Relaxed point defects in Ba4Nb2O9 (P63/m)

Each is one defect in a periodic cell, named by the atoms that it adds and removes. Nearby atoms may have rearranged, and its site needn't be the most stable one. Unless it was free, the lattice is the bulk crystal's, which may come from another functional.

O in place of one Ba atom (Ba23Nb12O55, charge -4), loosely relaxed in r2SCAN:
90
Lattice="9.1342 5.2736 0 0 10.5472 0 0 0 16.5455" pbc="T T T"
Ba 3.27 5.31 0.149
Ba 6.104 10.488 0.068
Ba 9.018 5.291 0.208
O 5.912 6.09 0.487
O 0.478 8.328 1.454
O 1.75 1.359 1.56
O 1.133 5.491 1.699
O 6.415 8.665 1.814
O 7.494 11.745 1.778
O 3.781 3.449 1.857
O 4.446 11.131 1.896
O 4.046 6.684 2.136
O 7.717 6.004 2.259
Ba 6.396 14.134 2.29
Nb 5.995 6.898 2.379
Ba 9.094 8.424 2.429
Ba 2.925 8.949 2.371
Nb 0.074 6.798 2.558
Nb 3.232 12.373 2.688
O 5.742 5.573 4.079
O 1.456 7.451 4.074
Ba 6.135 10.496 4.103
O 8.904 10.597 4.104
O 7.988 13.092 4.108
O 1.988 2.773 4.177
Ba 3.085 5.279 4.185
O 4.782 8.191 4.23
O 2.976 10.882 4.237
O 4.698 12.89 4.207
O 7.384 7.815 4.278
Nb 0.023 6.96 5.594
Nb 6.017 7.123 5.563
Nb 3.131 1.819 5.724
Ba 6.306 14.135 5.925
Ba 2.999 8.853 6.02
Ba 9.029 8.72 6.053
O 1.23 5.706 6.428
O 4.298 6.639 6.416
O 3.751 3.452 6.518
O 7.526 11.711 6.452
O 7.128 5.934 6.657
O 0.406 8.491 6.67
O 6.407 8.654 6.686
O 4.215 11.112 6.671
O 1.571 1.575 6.807
Ba 3.085 5.283 8.181
Ba 9.117 5.307 8.152
Ba 6.118 10.573 8.264
O 2.611 7.164 10.027
O 5.738 12.469 10.019
O 1.694 3.983 10.084
O 4.91 4.776 10.06
O 8.765 7.116 10.109
O 4.652 9.334 10.119
O 7.93 9.942 10.104
O 1.763 9.986 10.133
O 7.788 14.574 10.116
Ba 3.092 12.272 10.434
Ba 6.115 7.098 10.535
Ba 9.122 12.301 10.504
Nb 0.062 3.508 10.932
Nb 6.104 3.568 10.894
Nb 3.015 8.782 10.926
O 4.628 2.938 12.328
Ba 0.017 0.01 12.42
O 1.243 2.488 12.432
O 6.412 5.029 12.433
O 0.33 5.069 12.422
O 4.209 7.77 12.385
O 1.543 8.26 12.442
O 7.706 8.267 12.446
O 7.307 13.002 12.439
Ba 3.072 5.249 12.471
O 3.312 10.348 12.474
Ba 6.09 10.514 12.485
Nb 3.079 8.787 13.947
Nb 6.098 13.966 13.901
Nb 0.001 3.526 13.951
Ba 2.986 1.772 14.436
Ba 0.088 7.046 14.494
O 4.725 4.52 14.599
Ba 6.095 6.877 14.618
O 1.642 4.057 14.746
O 2.724 7.089 14.734
O 4.739 9.234 14.74
O 5.645 12.299 14.703
O 8.814 7.131 14.811
O 1.822 9.904 14.845
O 7.911 10.004 14.756
O 7.668 14.492 14.842

O in place of one Ba atom (Ba23Nb12O55, charge -3, atomic moments summing to 0.9 μB), loosely relaxed in r2SCAN:
90
Lattice="9.1342 5.2736 0 0 10.5472 0 0 0 16.5455" pbc="T T T"
Ba 3.214 5.3 0.134
Ba 9.117 5.267 0.14
Ba 6.088 10.529 0.052
O 6.066 5.961 0.711
O 0.43 8.357 1.483
O 1.724 1.369 1.576
O 1.126 5.526 1.705
O 6.397 8.707 1.812
O 7.47 11.75 1.8
O 3.75 3.486 1.87
O 4.422 11.156 1.885
O 4.038 6.785 2.039
O 7.658 6.08 2.129
Ba 9.081 8.48 2.347
Ba 2.855 9.004 2.339
Ba 6.38 14.165 2.276
Nb 5.904 7.03 2.549
Nb 0.04 6.817 2.574
Nb 3.22 12.398 2.685
O 5.722 5.549 4.088
O 1.451 7.454 4.082
O 4.806 8.137 4.147
Ba 6.118 10.522 4.102
O 8.885 10.59 4.097
O 7.984 13.094 4.129
O 1.964 2.781 4.169
Ba 3.056 5.278 4.157
O 7.352 7.698 4.188
O 2.96 10.882 4.224
O 4.681 12.89 4.196
Nb 0.027 6.946 5.609
Nb 6.019 7.078 5.618
Nb 3.131 1.815 5.714
Ba 6.283 14.088 5.942
Ba 9.057 8.681 5.98
Ba 2.984 8.876 5.979
O 1.23 5.666 6.404
O 4.296 6.663 6.407
O 3.718 3.465 6.497
O 7.528 11.714 6.468
O 6.43 8.672 6.59
O 4.261 11.125 6.627
O 7.122 5.912 6.677
O 0.442 8.463 6.691
O 1.576 1.528 6.788
Ba 0.001 0.009 8.182
Ba 3.066 5.281 8.196
Ba 6.127 10.543 8.274
O 2.622 7.147 10.05
O 5.74 12.452 10.023
O 1.686 3.983 10.092
O 4.903 4.752 10.061
O 8.775 7.106 10.12
O 4.666 9.307 10.116
O 7.922 9.932 10.124
O 1.778 9.975 10.133
O 7.784 14.573 10.12
Ba 3.092 12.274 10.444
Ba 6.121 7.074 10.55
Ba 9.128 12.295 10.507
Nb 0.06 3.5 10.945
Nb 6.105 3.551 10.898
Nb 3.028 8.774 10.933
O 4.632 2.951 12.346
O 1.243 2.487 12.447
O 6.408 5.042 12.44
O 0.322 5.061 12.439
O 4.232 7.756 12.404
Ba 0.022 10.549 12.416
O 7.314 13.016 12.438
Ba 3.076 5.254 12.47
O 7.701 8.246 12.469
O 1.563 8.254 12.45
O 3.338 10.335 12.474
Ba 6.11 10.511 12.481
Nb 6.111 13.992 13.905
Nb 0.01 3.523 13.964
Nb 3.101 8.775 13.95
Ba 3.015 1.775 14.414
Ba 0.08 7.04 14.472
O 4.763 4.559 14.646
Ba 6.127 6.886 14.614
O 2.718 7.088 14.748
O 5.667 12.322 14.703
O 1.65 4.043 14.772
O 8.798 7.131 14.832
O 4.765 9.2 14.752
O 7.918 9.995 14.774
O 7.693 14.518 14.828
O 1.863 9.917 14.85

O in place of one Nb atom (Ba24Nb11O55, charge +1, atomic moments summing to 1.7 μB), loosely relaxed in r2SCAN:
90
Lattice="9.1342 5.2736 0 0 10.5472 0 0 0 16.5455" pbc="T T T"
Ba 2.895 5.243 0.022
Ba 9.119 15.802 0.084
O 4.263 11.11 1.61
O 3.447 3.382 1.73
O 1.395 1.301 1.761
O 4.464 6.471 1.768
O 6.444 8.661 1.83
O 1.207 5.835 1.913
O 7.346 5.843 1.885
O 0.393 8.664 1.871
O 7.465 11.819 1.887
Ba 6.054 3.52 2.202
Ba 3.058 8.745 2.185
Ba 9.109 8.747 2.326
Nb 3.076 12.249 2.554
Nb 6.053 6.999 2.677
Nb 9.097 12.295 2.745
O 2.81 10.722 4.032
O 1.834 2.753 4.121
O 4.501 12.818 4.088
Ba 9.126 15.798 4.129
Ba 3 5.256 4.179
O 5.77 5.452 4.199
O 7.51 7.541 4.207
O 4.814 7.971 4.153
Ba 6.045 10.506 4.158
O 8.807 10.75 4.24
O 7.919 13.321 4.246
O 1.428 7.571 4.263
Nb 3.007 1.753 5.569
Nb 6.01 6.984 5.698
Nb 9.096 12.293 5.758
Ba 6.038 3.504 6.088
Ba 9.056 8.743 6.119
Ba 3.014 8.781 6.083
O 1.379 1.117 6.322
O 4.27 11.127 6.425
O 3.372 3.369 6.503
O 6.34 8.685 6.485
O 1.166 5.798 6.574
O 7.27 5.869 6.593
O 4.377 6.47 6.557
O 7.449 11.829 6.589
O 0.383 8.619 6.731
Ba 5.95 10.557 8.236
Ba 0.055 0.094 8.252
Ba 2.923 5.195 8.332
O 0.989 2.799 8.822
O 8.074 8.974 9.135
O 8.993 8.131 9.605
O 2.647 7.295 9.892
O 6.11 12.453 10.072
O 4.62 4.528 10.22
O 7.606 4.474 10.202
O 4.706 9.383 10.173
O 1.734 10.048 10.196
Ba 9.091 12.624 10.288
Ba 6.109 7.069 10.594
Ba 2.963 1.845 10.714
O 1.082 4.89 10.81
Nb 3.039 8.828 10.929
Nb 6.085 3.575 10.997
O 0.222 5.076 11.82
O 4.241 7.812 12.394
O 1.586 8.211 12.398
O 7.387 13.173 12.45
O 4.687 2.88 12.476
O 7.55 8.09 12.469
O 3.316 10.366 12.494
Ba 6.048 10.595 12.498
O 1.248 2.307 12.566
O 6.225 5.088 12.557
Ba 3.222 5.327 12.615
Ba 9.119 15.736 12.579
Nb 9.069 8.627 13.668
Nb 3.102 8.854 13.948
Nb 6.111 14.02 14.016
Ba 0.115 7.022 14.332
O 7.93 10.116 14.309
O 1.529 4.275 14.451
Ba 6.053 6.999 14.493
Ba 3.008 1.833 14.56
O 2.799 7.156 14.772
O 4.73 9.319 14.785
O 1.788 9.944 14.794
O 5.699 12.351 14.804
O 4.826 4.576 14.894
O 8.708 7.288 14.949
O 7.743 14.51 14.855
Ba 6.305 10.492 16.515

O in place of one Nb atom (Ba24Nb11O55, charge -1), loosely relaxed in r2SCAN:
90
Lattice="9.1342 5.2736 0 0 10.5472 0 0 0 16.5455" pbc="T T T"
Ba 2.962 5.198 0.017
Ba 9.108 5.382 0.018
Ba 6.196 10.515 0.018
O 3.468 3.407 1.848
O 4.451 6.526 1.791
O 0.39 8.695 1.783
O 6.497 8.672 1.845
O 4.294 11.128 1.787
O 1.413 1.283 1.851
O 7.316 5.833 1.864
O 1.224 5.853 1.855
O 7.487 11.841 1.859
Ba 3.045 8.785 2.187
Ba 6.088 3.514 2.252
Ba 0 3.514 2.361
Nb 6.064 7.016 2.676
Nb 0.002 7.058 2.676
Nb 3.068 12.284 2.672
O 1.886 2.766 4.186
Ba 3.016 5.286 4.19
O 5.771 5.469 4.211
O 7.544 7.529 4.19
O 1.462 7.635 4.157
O 4.836 7.993 4.155
Ba 6.088 10.512 4.19
Ba 0.028 10.561 4.187
O 2.837 10.733 4.155
O 8.836 10.793 4.191
O 4.553 12.811 4.204
O 7.942 13.357 4.208
Nb 6.054 7.002 5.693
Nb 3.085 12.291 5.689
Nb 9.126 12.345 5.693
Ba 3.044 8.792 6.104
Ba 9.132 8.787 6.238
Ba 6.089 14.061 6.156
O 1.421 1.163 6.403
O 1.325 5.917 6.403
O 6.387 8.733 6.405
O 3.433 3.398 6.564
O 7.313 5.873 6.567
O 4.439 6.522 6.604
O 0.383 8.709 6.607
O 4.315 11.137 6.597
O 7.517 11.823 6.568
Ba 0.05 0.151 8.346
Ba 2.888 5.241 8.347
Ba 6.194 10.429 8.347
O 1.211 2.935 8.894
O 8.022 8.028 8.89
O 9.026 10.13 8.893
O 9.13 8.789 9.463
O 4.623 4.425 10.18
O 2.639 7.114 10.165
O 4.699 9.267 10.16
O 1.805 9.978 10.154
O 6.019 12.337 10.182
O 7.612 14.864 10.172
Ba 6.074 6.987 10.626
Ba 3.091 12.318 10.627
Ba 9.104 12.342 10.624
Nb 6.09 3.515 11.019
Nb 3.046 8.79 11.004
O 1.336 2.41 12.37
O 0.29 5.229 12.367
O 7.51 8.186 12.364
O 4.649 2.925 12.531
O 6.297 5.058 12.521
O 4.229 7.777 12.508
O 1.573 8.273 12.505
O 3.332 10.324 12.502
O 7.318 13.113 12.524
Ba 3.064 5.305 12.614
Ba 0.015 10.521 12.618
Ba 6.054 10.554 12.616
Nb 0.001 3.518 13.451
Nb 6.087 3.52 14.04
Nb 3.043 8.792 14.02
Ba 2.919 1.835 14.437
Ba 6.218 7.109 14.435
Ba 9.13 12.161 14.434
O 1.572 4.105 14.599
O 8.854 7.141 14.604
O 7.84 9.858 14.599
O 4.868 4.721 14.873
O 2.631 7.142 14.87
O 4.679 9.266 14.864
O 1.813 9.975 14.858
O 5.665 12.413 14.883
O 7.739 14.53 14.868

O in place of one Nb atom (Ba24Nb11O55, charge -3), loosely relaxed in r2SCAN:
90
Lattice="9.1342 5.2736 0 0 10.5472 0 0 0 16.5455" pbc="T T T"
O 7.265 5.799 1.728
O 4.409 6.581 1.684
O 6.528 8.642 1.748
O 1.372 1.302 1.817
O 3.424 3.409 1.832
O 0.379 8.681 1.841
O 4.246 11.107 1.791
O 1.232 5.85 1.924
O 7.487 11.781 1.857
Ba 3.01 8.775 2.217
Ba 6.061 14.028 2.171
Ba 9.104 8.795 2.327
Nb 6.035 6.994 2.558
Nb 3.027 12.278 2.655
Nb 9.101 12.321 2.713
O 5.767 5.454 4.049
O 4.873 8.071 4.032
O 7.522 7.526 4.115
O 2.699 10.731 4.122
O 1.836 2.746 4.197
Ba 2.991 5.238 4.173
Ba 9.096 5.269 4.199
O 1.457 7.529 4.217
Ba 6.055 10.535 4.2
O 4.495 12.823 4.158
O 7.887 13.323 4.157
O 8.812 10.768 4.253
Nb 6.092 7.074 5.565
Nb 2.941 1.751 5.671
Nb 9.104 12.22 5.732
Ba 6.052 3.546 6.031
Ba 2.978 8.746 6.134
O 4.391 6.522 6.228
O 0.323 8.692 6.447
O 4.226 11.07 6.385
O 1.356 1.163 6.526
O 7.296 5.892 6.455
O 6.341 8.728 6.458
O 7.423 11.844 6.543
O 3.397 3.351 6.592
O 1.195 5.862 6.676
Ba 9.05 8.737 6.68
Ba 5.819 10.72 8.329
Ba 3.468 5.383 8.37
Ba 9.027 15.583 8.382
O 7.998 9.635 9.098
O 8.878 7.434 9.184
O 2.626 7.648 9.461
O 5.702 4.866 9.642
O 8.623 8.64 9.979
O 1.865 10.302 10.103
O 5.583 12.526 10.1
O 4.777 9.39 10.249
O 2.233 4.642 10.285
O 8.12 14.113 10.268
Ba 0.327 6.357 10.39
Ba 2.743 2.197 10.593
Ba 6.337 7.287 10.638
Nb 2.978 8.936 10.807
Nb 6.335 14.095 10.889
O 1.649 8.195 12.199
O 4.632 3.12 12.402
O 6.464 5.059 12.363
O 4.205 7.768 12.379
O 3.293 10.35 12.512
Ba 5.976 10.608 12.538
O 1.164 2.308 12.579
O 0.256 5.177 12.615
Ba 0.075 10.422 12.551
O 7.22 12.984 12.558
Ba 3.017 5.278 12.651
O 7.399 8.321 12.681
Nb 9.089 8.797 13.69
Nb 3.106 8.728 13.849
Nb 5.996 3.469 13.926
Ba 2.859 1.707 14.441
Ba 9.091 12.277 14.36
Ba 6.187 6.986 14.496
O 1.634 3.944 14.744
O 2.613 7.098 14.737
O 1.697 9.784 14.688
O 4.814 4.707 14.799
O 8.737 7.139 14.84
O 4.66 9.223 14.823
O 5.542 12.402 14.836
O 7.622 14.565 14.818
O 7.996 9.972 14.926
Ba 2.904 5.216 16.514
Ba 9.13 5.281 16.51
Ba 6.143 10.514 16.528

O in place of one Nb atom (Ba24Nb11O55, charge -5), loosely relaxed in r2SCAN:
90
Lattice="9.1342 5.2736 0 0 10.5472 0 0 0 16.5455" pbc="T T T"
Ba 6.104 10.444 0
O 4.458 6.669 1.682
O 0.424 8.633 1.7
O 3.411 3.434 1.767
O 7.336 5.88 1.845
O 4.209 11.099 1.803
O 7.393 11.869 1.8
O 1.378 1.286 1.884
O 1.128 5.805 1.851
O 6.537 8.721 1.904
Ba 6.047 3.565 2.091
Ba 2.979 8.815 2.426
Ba 9.111 8.777 2.367
Nb 9.045 12.331 2.628
Nb 3.052 1.791 2.669
Nb 6.044 7.039 2.654
O 5.714 5.485 4.089
O 1.399 7.509 4.119
O 4.878 8.056 4.107
O 4.529 12.849 4.088
O 7.901 13.434 4.065
O 1.829 2.797 4.19
O 2.704 10.827 4.197
O 8.757 10.802 4.189
Ba 2.952 5.29 4.322
Ba 9.105 5.334 4.314
O 7.506 7.563 4.267
Ba 6.003 10.543 4.272
Nb 0.024 7.038 5.649
Nb 2.887 1.739 5.712
Nb 5.982 7.117 5.682
Ba 6.027 3.534 5.886
O 3.389 3.439 6.437
O 4.301 6.544 6.365
O 0.419 8.753 6.393
O 7.438 11.915 6.403
O 4.231 11.178 6.502
O 1.311 1.273 6.613
O 1.204 5.936 6.614
O 7.175 5.894 6.562
O 6.193 8.756 6.586
Ba 8.955 8.871 6.576
Ba 3.006 8.791 7.048
Ba 3.874 5.021 8.528
Ba 5.953 11.163 8.481
Ba 8.636 15.262 8.566
O 7.971 9.76 8.936
O 8.997 8.7 9.156
O 2.269 9.955 9.407
O 3.172 7.41 9.465
O 6.137 4.991 9.781
O 4.798 13.097 9.803
O 7.516 13.133 9.809
Ba 0.492 6.116 10.269
Ba 6.869 7.538 10.346
O 4.987 9.554 10.276
Ba 2.096 2.059 10.376
O 2.444 4.59 10.372
O 8.953 6.121 10.44
Nb 3.216 8.894 10.67
Nb 6.12 13.958 10.883
O 1.715 8.26 12.022
O 4.286 7.798 12.349
O 3.251 10.362 12.333
O 4.672 2.932 12.473
O 6.32 4.957 12.492
O 7.249 13.043 12.471
O 0.352 5.16 12.64
Ba 5.979 10.597 12.615
O 1.187 2.338 12.746
Ba 3.127 5.223 12.654
O 7.458 8.418 12.662
Ba 9.094 15.748 12.683
Nb 3.064 8.779 13.707
Nb 9.111 8.81 13.784
Nb 6.054 14.04 13.974
Ba 6.059 7.016 14.304
Ba 9.104 12.297 14.31
Ba 3.003 1.739 14.381
O 2.618 7.133 14.618
O 4.636 9.311 14.684
O 1.759 9.857 14.678
O 5.678 12.351 14.835
O 1.635 3.902 14.892
O 4.827 4.625 14.922
O 8.554 7.189 14.887
O 7.67 14.51 14.909
O 8.03 10.06 14.967
Ba 0.032 0.085 16.53
Ba 2.881 5.338 16.53

O in place of one Nb atom (Ba24Nb11O55, charge -2, atomic moments summing to 0.8 μB), loosely relaxed in r2SCAN:
90
Lattice="9.1342 5.2736 0 0 10.5472 0 0 0 16.5455" pbc="T T T"
O 4.433 6.55 1.712
O 1.388 1.306 1.817
O 3.449 3.409 1.817
O 7.315 5.849 1.797
O 0.383 8.671 1.785
O 6.496 8.674 1.827
O 4.261 11.109 1.786
O 7.472 11.803 1.837
O 1.203 5.825 1.866
Ba 3.019 8.777 2.186
Ba 6.081 14.054 2.158
Ba 9.102 8.778 2.336
Nb 6.034 7.004 2.614
Nb 3.045 12.286 2.646
Nb 9.109 12.316 2.669
O 5.786 5.46 4.1
O 1.463 7.545 4.145
O 4.854 8.036 4.08
O 2.725 10.735 4.111
O 7.908 13.326 4.149
O 1.855 2.766 4.186
Ba 3.005 5.257 4.162
Ba 9.115 5.267 4.175
O 7.535 7.536 4.188
Ba 6.054 10.525 4.165
O 8.806 10.766 4.217
O 4.508 12.827 4.156
Nb 6.099 7.034 5.626
Nb 2.979 1.76 5.658
Nb 9.104 12.254 5.683
Ba 6.061 3.52 6.034
Ba 3.017 8.75 6.061
O 4.402 6.493 6.326
O 0.369 8.7 6.435
O 4.243 11.08 6.405
O 1.362 1.204 6.477
O 1.249 5.872 6.535
O 7.283 5.858 6.537
O 6.344 8.705 6.487
Ba 9.062 8.77 6.482
O 3.422 3.352 6.599
O 7.465 11.844 6.555
Ba 3.237 5.393 8.315
Ba 0.032 10.399 8.33
Ba 5.877 10.631 8.314
O 8.278 9.793 8.949
O 8.792 7.52 9.175
O 2.548 7.52 9.65
O 8.735 8.788 9.868
O 5.111 4.724 10.019
O 2.002 10.285 10.02
O 1.893 4.541 10.201
O 4.834 9.255 10.21
O 5.775 12.389 10.19
O 7.925 14.473 10.249
Ba 0.117 6.656 10.502
Ba 2.866 2.103 10.587
Ba 6.31 7.128 10.632
Nb 3.043 8.92 10.845
Nb 6.224 14.059 10.999
O 1.623 8.248 12.243
O 4.203 7.737 12.394
O 1.229 2.335 12.503
O 4.615 3.042 12.469
O 6.428 5.044 12.509
O 3.338 10.336 12.471
O 0.243 5.199 12.566
Ba 3.018 5.278 12.616
O 7.444 8.252 12.561
Ba 0.042 10.47 12.572
Ba 6.035 10.57 12.557
O 7.269 13.024 12.57
Nb 9.105 8.767 13.611
Nb 3.063 8.725 13.866
Nb 6.038 3.497 14.009
Ba 2.91 1.727 14.416
Ba 9.077 12.204 14.443
Ba 6.177 7.043 14.474
O 1.614 3.976 14.691
O 2.596 7.082 14.726
O 8.763 7.101 14.726
O 1.72 9.833 14.697
O 4.629 9.225 14.821
O 7.91 9.879 14.821
O 5.581 12.388 14.845
O 4.837 4.709 14.856
O 7.656 14.487 14.926
Ba 0.005 0.057 16.524
Ba 2.911 5.203 16.518
Ba 6.14 10.494 16.535

O in place of one Nb atom (Ba24Nb11O55, charge -4, atomic moments summing to 0.9 μB), loosely relaxed in r2SCAN:
90
Lattice="9.1342 5.2736 0 0 10.5472 0 0 0 16.5455" pbc="T T T"
Ba 6.076 10.477 0.02
O 4.468 6.654 1.701
O 0.426 8.624 1.707
O 3.426 3.42 1.76
O 1.141 5.802 1.836
O 4.214 11.091 1.821
O 7.406 11.862 1.808
O 1.389 1.268 1.883
O 7.348 5.882 1.85
O 6.533 8.718 1.893
Ba 6.061 3.561 2.145
Ba 9.117 8.768 2.335
Ba 2.991 8.809 2.441
Nb 9.062 12.317 2.636
Nb 3.056 1.788 2.676
Nb 6.055 7.039 2.665
O 5.736 5.485 4.103
O 1.412 7.5 4.126
O 4.904 8.057 4.13
O 4.535 12.84 4.099
O 7.915 13.407 4.087
O 1.828 2.781 4.193
O 2.716 10.815 4.215
O 8.789 10.778 4.197
Ba 2.976 5.28 4.311
Ba 9.111 5.323 4.299
O 7.528 7.576 4.273
Ba 6.035 10.54 4.264
Nb 2.905 1.717 5.713
Nb 0.049 7.022 5.658
Nb 6.01 7.121 5.694
Ba 6.039 3.518 5.916
O 3.387 3.432 6.418
O 4.329 6.556 6.389
O 0.44 8.733 6.414
O 7.469 11.881 6.42
O 7.211 5.88 6.536
Ba 9.013 8.848 6.502
O 4.252 11.172 6.528
O 1.327 1.262 6.629
O 1.236 5.915 6.617
O 6.261 8.744 6.63
Ba 3.017 8.789 7.055
Ba 3.753 5.016 8.48
Ba 5.989 11.128 8.465
Ba 8.636 15.319 8.512
O 8.107 9.67 9.004
O 9.111 8.712 9.242
O 2.214 9.929 9.446
O 3.209 7.397 9.543
O 6.076 4.97 9.68
O 4.77 13.084 9.726
O 7.492 13.141 9.714
O 2.233 4.584 10.303
O 4.996 9.571 10.278
Ba 2.15 2.022 10.415
O 8.878 6.268 10.377
Ba 0.462 6.362 10.426
Ba 6.621 7.405 10.501
Nb 3.221 8.918 10.701
Nb 6.092 13.955 10.802
O 1.701 8.265 12.033
O 3.254 10.359 12.339
O 4.654 2.962 12.382
O 6.327 4.988 12.381
O 4.291 7.798 12.367
O 7.244 13.047 12.389
Ba 3.073 5.222 12.625
Ba 9.095 5.25 12.647
Ba 6.001 10.581 12.647
O 1.205 2.371 12.748
O 0.319 5.203 12.689
O 7.454 8.386 12.695
Nb 3.05 8.77 13.733
Nb 9.106 8.816 13.808
Nb 6.049 3.517 13.879
Ba 3.005 1.755 14.391
Ba 6.075 7.017 14.378
Ba 9.055 12.302 14.396
O 2.586 7.118 14.607
O 4.609 9.304 14.718
O 1.734 9.859 14.655
O 4.784 4.628 14.798
O 5.715 12.381 14.769
O 7.649 14.598 14.804
O 1.624 3.915 14.907
O 8.588 7.183 14.896
O 7.984 10.038 14.974
Ba 0.031 0.066 16.54
Ba 2.916 5.33 16.534

Ba in place of one O atom (Ba25Nb12O53, charge +2), loosely relaxed in r2SCAN:
90
Lattice="9.1342 5.2736 0 0 10.5472 0 0 0 16.5455" pbc="T T T"
Ba 3.097 5.118 0.016
Ba 9.051 5.351 0.061
Ba 6.123 10.694 0.064
Ba 3.055 8.711 0.716
O 1.19 5.844 1.644
O 6.555 8.709 1.673
O 3.569 3.386 1.803
O 7.28 5.897 1.819
O 4.384 6.72 1.75
O 0.67 8.705 1.833
O 7.519 11.933 1.81
O 1.363 1.164 2.014
O 4.078 10.739 2.129
Ba 0.027 3.527 2.225
Ba 6.119 3.57 2.269
Nb 0.085 7.047 2.612
Nb 6.049 7.138 2.601
Nb 3.05 12.299 2.71
O 1.906 2.897 4.136
Ba 3.118 5.239 4.136
Ba 8.876 5.407 4.136
O 5.809 5.567 4.136
O 1.47 7.279 4.138
O 7.57 7.656 4.136
O 5.046 8.119 4.138
Ba 2.897 9.22 4.133
Ba 6.24 10.622 4.136
O 8.853 10.735 4.135
O 4.647 12.859 4.136
O 8.048 13.383 4.137
Nb 3.051 12.297 5.561
Nb 0.084 7.047 5.663
Nb 6.049 7.136 5.673
Ba 0.028 3.526 6.046
Ba 6.118 3.57 6.005
O 4.078 10.736 6.14
O 1.363 1.16 6.254
O 0.666 8.703 6.445
O 3.567 3.383 6.471
O 7.282 5.895 6.451
O 4.387 6.715 6.526
O 7.517 11.931 6.46
O 1.188 5.842 6.63
O 6.558 8.706 6.602
Ba 3.054 8.708 7.552
Ba 9.051 5.353 8.212
Ba 6.122 10.692 8.208
Ba 3.096 5.117 8.257
O 2.644 7.219 9.934
O 4.614 9.259 9.914
O 1.877 9.96 9.921
O 7.736 14.552 10.036
O 1.622 4.062 10.096
O 4.859 4.745 10.108
O 8.768 7.142 10.07
O 7.839 9.964 10.054
O 5.659 12.434 10.072
Ba 3.023 1.804 10.511
Ba 6.111 7.07 10.462
Ba 9.13 12.299 10.458
Nb 6.102 3.545 10.905
Nb 3.043 8.813 10.925
Nb 9.112 8.82 10.905
O 1.188 2.538 12.41
O 4.608 3.01 12.409
O 0.236 5.093 12.41
O 6.399 5.086 12.409
Ba 3.049 5.257 12.409
Ba 9.091 5.319 12.409
O 4.26 7.835 12.408
O 1.581 8.264 12.408
O 7.649 8.27 12.41
O 3.296 10.361 12.408
Ba 6.129 10.606 12.41
O 7.295 13.075 12.409
Nb 6.103 3.545 13.913
Nb 3.044 8.813 13.891
Nb 9.113 8.82 13.916
Ba 3.024 1.803 14.307
Ba 6.111 7.07 14.355
Ba 9.131 12.299 14.359
O 1.623 4.061 14.724
O 4.861 4.745 14.711
O 5.66 12.434 14.745
O 8.768 7.142 14.75
O 7.841 9.965 14.767
O 7.737 14.552 14.781
O 2.648 7.218 14.881
O 4.616 9.261 14.9
O 1.876 9.958 14.895

Ba in place of one O atom (Ba25Nb12O53, charge +4), relaxed in r2SCAN:
90
Lattice="9.1342 5.2736 0 0 10.5472 0 0 0 16.5455" pbc="T T T"
Ba 9.119 5.336 0.008
Ba 3.206 8.558 0.694
O 3.934 3.091 1.389
O 1.451 1.584 1.666
O 1.252 5.782 1.735
O 6.211 8.767 1.688
O 4.429 6.423 1.76
O 7.584 11.934 1.805
O 7.411 6.099 1.865
O 0.79 8.725 1.9
Ba 8.916 8.88 2.079
Ba 6.311 3.666 2.196
O 3.924 10.715 2.22
Nb 3.122 1.856 2.5
Nb 0.145 7.048 2.618
Nb 5.97 7.134 2.604
O 1.936 2.394 4.138
Ba 3.175 5.311 4.136
O 5.917 5.53 4.136
Ba 8.81 5.62 4.135
O 1.561 7.209 4.136
O 7.4 7.845 4.135
O 4.772 7.95 4.136
Ba 2.684 9.3 4.137
Ba 6.184 10.574 4.136
O 8.817 10.765 4.136
O 4.452 12.836 4.137
O 8.155 13.461 4.136
Nb 0.145 7.048 5.653
Nb 5.971 7.134 5.668
Nb 3.124 1.855 5.775
Ba 6.311 3.666 6.075
O 3.928 10.715 6.054
Ba 8.918 8.879 6.191
O 7.412 6.099 6.406
O 0.79 8.725 6.372
O 1.252 5.781 6.536
O 4.43 6.423 6.513
O 7.584 11.934 6.467
O 1.453 1.582 6.609
O 6.213 8.767 6.583
O 3.936 3.089 6.887
Ba 3.205 8.557 7.579
Ba 3.026 5.043 8.343
Ba 9.118 5.335 8.264
Ba 6.093 10.797 8.281
O 2.661 7.207 9.912
O 4.604 9.251 9.873
O 1.869 9.942 9.946
O 7.854 9.959 9.97
O 7.702 14.527 9.967
O 4.854 4.75 10.099
O 8.746 7.136 10.061
O 5.64 12.414 10.147
O 1.611 4.062 10.161
Ba 3.002 1.8 10.532
Ba 6.101 7.062 10.473
Ba 9.13 12.305 10.488
Nb 6.092 3.557 10.91
Nb 3.053 8.803 10.928
Nb 9.077 8.814 10.909
O 1.146 2.518 12.409
O 4.595 3.041 12.409
O 0.169 5.092 12.409
O 6.408 5.084 12.409
Ba 3.028 5.255 12.409
Ba 9.099 5.305 12.409
O 4.27 7.842 12.409
O 1.602 8.231 12.409
O 7.623 8.288 12.409
O 3.301 10.344 12.409
Ba 6.123 10.638 12.409
O 7.313 13.115 12.409
Nb 6.093 3.557 13.908
Nb 3.053 8.803 13.89
Nb 9.078 8.814 13.909
Ba 3.002 1.8 14.285
Ba 6.102 7.062 14.345
Ba 9.13 12.305 14.33
O 1.611 4.062 14.656
O 4.855 4.751 14.719
O 5.64 12.414 14.67
O 8.747 7.136 14.755
O 7.855 9.959 14.849
O 2.662 7.207 14.906
O 4.605 9.251 14.945
O 1.87 9.943 14.871
O 7.703 14.527 14.851
Ba 3.026 5.043 16.475
Ba 6.092 10.797 16.536
